Relaxed surfaces of BaAl4 (I4/mmm)

Miller indices refer to the conventional cell with roughly a = 4.6 Å, c = 11.2 Å. A slab's termination, or an adsorbate's site, needn't be the most stable one. Unless it was free, the lattice is the bulk crystal's, which may come from another functional.

A (112) slab with Ba2 beyond the crystal's formula (20 Al and 7 Ba atoms), relaxed in r2SCAN:
27
Lattice="6.4639 0 0 0 6.5161 0 0 0 32.6383" pbc="T T F"
Ba 0 0.583 8.132
Al 0 3.501 9.929
Ba 3.232 4.736 10.557
Al 1.76 1.515 10.803
Al 4.704 1.515 10.803
Al 0 5.967 11.246
Al 3.232 2.097 12.939
Al 1.549 0.038 13.455
Al 4.915 0.038 13.455
Ba 0 3.297 13.528
Al 3.232 4.527 14.103
Al 0 0.5 15.673
Ba 3.232 1.707 16.319
Al 1.68 4.965 16.319
Al 4.784 4.965 16.319
Al 0 2.913 16.965
Al 3.232 5.403 18.535
Ba 0 0.116 19.11
Al 1.549 3.376 19.183
Al 4.915 3.376 19.183
Al 3.232 1.317 19.699
Al 0 3.963 21.392
Al 1.76 1.899 21.835
Al 4.704 1.899 21.835
Ba 3.232 5.194 22.082
Al 0 6.429 22.71
Ba 0 2.83 24.507

A (112) slab with Ba4 beyond the crystal's formula (32 Al and 12 Ba atoms), relaxed in r2SCAN:
44
Lattice="6.5161 0 0 0 12.9279 0 0 0 32.6383" pbc="T T F"
Ba 0.564 0 8.15
Al 3.725 0 9.82
Al 1.696 1.533 10.833
Ba 5.044 3.207 10.769
Ba 5.044 9.721 10.769
Al 1.696 11.395 10.833
Al 6.021 0 11.315
Al 2.008 3.264 12.817
Al 2.008 9.664 12.817
Ba 3.221 6.464 13.447
Al 0.035 1.545 13.515
Al 6.498 4.979 13.53
Al 6.498 7.949 13.53
Al 0.035 11.383 13.515
Ba 3.347 0 13.571
Al 4.463 3.264 14.111
Al 4.463 9.664 14.111
Al 0.488 0 15.683
Al 0.512 6.464 15.722
Al 4.965 1.689 16.319
Ba 1.707 3.238 16.319
Al 4.965 4.82 16.319
Al 4.965 8.108 16.319
Ba 1.707 9.69 16.319
Al 4.965 11.239 16.319
Al 2.902 6.464 16.917
Al 2.926 0 16.955
Al 5.467 3.264 18.527
Al 5.467 9.664 18.527
Ba 0.066 0 19.067
Al 3.379 1.545 19.123
Al 3.432 4.979 19.108
Al 3.432 7.949 19.108
Al 3.379 11.383 19.123
Ba 0.192 6.464 19.191
Al 1.406 3.264 19.821
Al 1.406 9.664 19.821
Al 3.908 0 21.324
Al 1.718 1.533 21.805
Al 1.718 11.395 21.805
Ba 4.886 3.207 21.87
Ba 4.886 9.721 21.87
Al 6.205 0 22.818
Ba 2.85 0 24.488

A (112) slab with Ba2 beyond the crystal's formula (32 Al and 10 Ba atoms), relaxed in r2SCAN:
42
Lattice="9.1783 0 0 0.0737 9.178 0 0 0 29.832" pbc="T T F"
Ba 0.337 0.343 8.184
Al 7.096 7.043 9.978
Al 2.362 2.343 10.075
Ba 5.601 1.019 10.543
Ba 1.063 5.593 10.558
Al 8.93 2.307 10.845
Al 6.89 4.429 10.782
Al 4.487 6.851 10.781
Al 2.372 8.915 10.843
Al 4.219 4.182 11.069
Al 8.842 8.776 11.291
Al 8.368 3.781 12.968
Al 3.85 8.339 12.952
Al 5.69 3.528 13.391
Al 3.564 5.67 13.383
Al 8.103 1.131 13.497
Ba 2.322 2.305 13.501
Ba 6.978 6.916 13.52
Al 1.206 8.083 13.487
Al 5.485 0.913 14.102
Al 0.962 5.479 14.145
Al 0.353 0.325 15.73
Al 4.949 4.937 15.687
Al 6.913 0.108 16.335
Al 4.705 2.334 16.345
Ba 8.111 3.501 16.312
Ba 3.59 8.111 16.331
Al 2.347 4.747 16.449
Al 0.221 6.889 16.441
Al 2.061 2.078 16.88
Al 6.722 6.636 16.864
Al 6.248 1.64 18.541
Al 1.693 6.235 18.763
Al 3.539 1.502 18.989
Al 6.16 8.11 18.987
Al 1.425 3.565 19.051
Al 8.2 5.988 19.05
Ba 0.237 0.22 19.289
Ba 4.849 4.823 19.274
Al 3.55 8.074 19.757
Al 7.993 3.374 19.854
Ba 5.501 0.895 21.648

A (112) slab with Ba2 beyond the crystal's formula (32 Al and 10 Ba atoms), relaxed in r2SCAN:
42
Lattice="6.5161 0 0 0 12.9279 0 0 0 28.3672" pbc="T T F"
Al 3.571 0 7.883
Ba 4.945 3.167 8.592
Ba 4.945 9.761 8.592
Al 1.624 1.466 8.771
Al 1.624 11.462 8.771
Al 5.973 0 9.014
Al 1.963 3.287 10.673
Al 1.963 9.641 10.673
Al 0.009 1.511 11.32
Ba 3.191 6.464 11.298
Al 0.009 11.417 11.32
Al 6.465 5.007 11.4
Al 6.465 7.921 11.4
Ba 3.353 0 11.507
Al 4.46 3.263 11.934
Al 4.46 9.665 11.934
Al 0.453 0 13.54
Al 0.487 6.464 13.626
Al 4.965 1.739 14.184
Ba 1.707 3.235 14.184
Al 4.965 4.782 14.184
Al 4.965 8.146 14.184
Ba 1.707 9.693 14.184
Al 4.965 11.189 14.184
Al 2.927 6.464 14.741
Al 2.961 0 14.827
Al 5.47 3.263 16.434
Al 5.47 9.665 16.434
Ba 0.06 0 16.86
Al 3.405 1.511 17.047
Al 3.465 5.007 16.967
Al 3.465 7.921 16.967
Al 3.405 11.417 17.047
Ba 0.223 6.464 17.069
Al 1.451 3.287 17.694
Al 1.451 9.641 17.694
Al 3.957 0 19.353
Al 1.789 1.466 19.596
Al 1.789 11.462 19.596
Ba 4.985 3.167 19.775
Ba 4.985 9.761 19.775
Al 6.358 0 20.484

A (112) slab (20 Al and 5 Ba atoms), relaxed in r2SCAN:
25
Lattice="6.4639 0 0 0 6.5161 0 0 0 28.3672" pbc="T T F"
Al 0 3.305 8.107
Ba 3.232 4.684 8.327
Al 1.807 1.444 8.65
Al 4.657 1.444 8.65
Al 0 5.963 8.952
Al 3.232 2.114 10.814
Al 1.536 0.035 11.233
Al 4.928 0.035 11.233
Ba 0 3.327 11.477
Al 3.232 4.554 11.941
Al 0 0.474 13.524
Ba 3.232 1.707 14.184
Al 1.697 4.965 14.184
Al 4.767 4.965 14.184
Al 0 2.939 14.843
Al 3.232 5.376 16.426
Ba 0 0.087 16.89
Al 1.536 3.378 17.134
Al 4.928 3.378 17.134
Al 3.232 1.3 17.553
Al 0 3.967 19.415
Al 1.807 1.97 19.717
Al 4.657 1.97 19.717
Ba 3.232 5.245 20.04
Al 0 0.109 20.26

A (112) slab with Ba6 beyond the crystal's formula (32 Al and 14 Ba atoms), relaxed in r2SCAN:
46
Lattice="9.1783 0 0 0.0737 9.178 0 0 0 35.4447" pbc="T T F"
Ba 0.798 0.805 10.537
Ba 5.702 1.628 10.86
Ba 1.66 5.692 10.867
Al 8.316 3.557 12.63
Al 3.619 8.285 12.621
Ba 6.847 6.792 13.275
Al 8.063 0.977 13.545
Al 1.042 8.057 13.541
Ba 2.354 2.336 13.612
Al 5.72 3.466 13.647
Al 3.514 5.696 13.645
Al 5.379 0.769 14.048
Al 0.819 5.379 14.058
Al 0.361 0.358 15.72
Al 4.993 4.955 15.727
Al 6.906 0.076 16.226
Al 0.142 6.898 16.247
Al 4.719 2.297 16.267
Ba 8.131 3.505 16.324
Al 2.326 4.71 16.287
Ba 3.565 8.1 16.312
Al 6.71 6.641 16.939
Al 2.076 2.077 16.991
Al 6.112 1.493 18.454
Al 1.552 6.107 18.505
Ba 0.057 0.065 19.121
Ba 4.696 4.648 19.132
Al 3.468 1.273 19.178
Al 1.282 3.494 19.219
Al 8.12 5.85 19.198
Al 5.936 8.038 19.157
Al 7.826 3.212 19.725
Al 3.269 7.793 19.718
Al 2.808 2.8 21.397
Al 7.442 7.369 21.386
Al 2.468 0.104 21.798
Ba 5.834 1.233 21.833
Al 4.747 7.052 21.8
Al 0.124 2.593 21.9
Al 7.219 4.69 21.904
Ba 1.414 5.956 22.17
Al 9.05 0.013 22.815
Al 4.642 4.463 22.824
Ba 2.486 1.941 24.585
Ba 6.601 7.055 24.578
Ba 7.389 2.764 24.908

A (112) slab with Al2Ba3 beyond the crystal's formula (30 Al and 10 Ba atoms), relaxed in r2SCAN:
40
Lattice="6.4639 0 0 0 13.0321 0 0 0 27.0256" pbc="T T F"
Ba 0 13.025 7.816
Ba 0 6.49 8.14
Al 1.717 3.178 8.162
Al 4.746 3.178 8.162
Al 3.232 1.03 8.37
Al 0 9.908 9.991
Al 0 3.711 10.138
Ba 3.232 11.212 10.447
Al 1.672 1.57 10.622
Al 4.792 1.57 10.622
Ba 3.232 4.878 10.782
Al 1.749 8.053 10.859
Al 4.715 8.053 10.859
Al 0 12.479 11.187
Al 0 6.095 11.44
Al 3.232 2.088 12.82
Al 3.232 8.607 13.016
Al 1.563 0.026 13.374
Al 4.901 0.026 13.374
Ba 0 3.31 13.513
Ba 0 9.826 13.513
Al 1.563 6.594 13.651
Al 4.901 6.594 13.651
Al 3.232 11.045 14.01
Al 3.232 4.532 14.206
Al 0 0.525 15.586
Al 0 7.173 15.838
Ba 3.232 1.741 16.243
Al 1.749 11.599 16.167
Al 4.715 11.599 16.167
Al 1.672 5.05 16.404
Al 4.792 5.05 16.404
Ba 3.232 8.441 16.578
Al 0 2.909 16.888
Al 0 9.744 17.035
Al 3.232 5.59 18.656
Ba 0 0.13 18.885
Al 1.717 3.442 18.863
Al 4.746 3.442 18.863
Ba 0 6.627 19.209

A (112) slab with Al2Ba4 beyond the crystal's formula (34 Al and 12 Ba atoms), relaxed in r2SCAN:
46
Lattice="6.5161 0 0 0 12.9279 0 0 0 29.832" pbc="T T F"
Ba 0.597 0.044 8.054
Ba 0.552 6.422 8.073
Al 1.334 3.237 8.724
Al 3.555 6.494 9.903
Al 3.553 12.891 9.911
Ba 4.785 3.231 10.535
Ba 4.768 9.695 10.561
Al 1.551 8.159 10.811
Al 1.548 11.225 10.808
Al 1.574 1.649 10.852
Al 1.566 4.817 10.858
Al 5.961 6.496 11.288
Al 5.967 12.894 11.259
Al 2.141 3.228 12.934
Al 2.131 9.694 12.916
Al 0.045 1.567 13.431
Al 0.044 4.888 13.451
Ba 3.316 6.465 13.525
Al 0.052 8.041 13.473
Al 0.057 11.358 13.452
Ba 3.325 12.925 13.516
Al 4.534 3.226 14.168
Al 4.53 9.704 14.159
Al 0.483 0.006 15.664
Al 0.486 6.456 15.673
Ba 1.692 3.235 16.316
Ba 1.701 9.694 16.307
Al 4.972 1.665 16.401
Al 4.96 4.802 16.38
Al 4.965 8.119 16.359
Al 4.973 11.272 16.381
Al 2.875 0.004 16.898
Al 2.886 6.466 16.916
Al 5.571 9.663 18.544
Al 5.566 3.266 18.573
Al 3.443 1.583 18.98
Al 3.469 4.935 19.024
Al 3.466 8.001 19.021
Al 3.451 11.343 18.974
Ba 0.232 0.001 19.297
Ba 0.249 6.465 19.271
Al 1.464 3.269 19.921
Al 1.462 9.666 19.929
Al 3.683 12.922 21.108
Ba 4.42 3.188 21.778
Ba 4.464 9.738 21.759
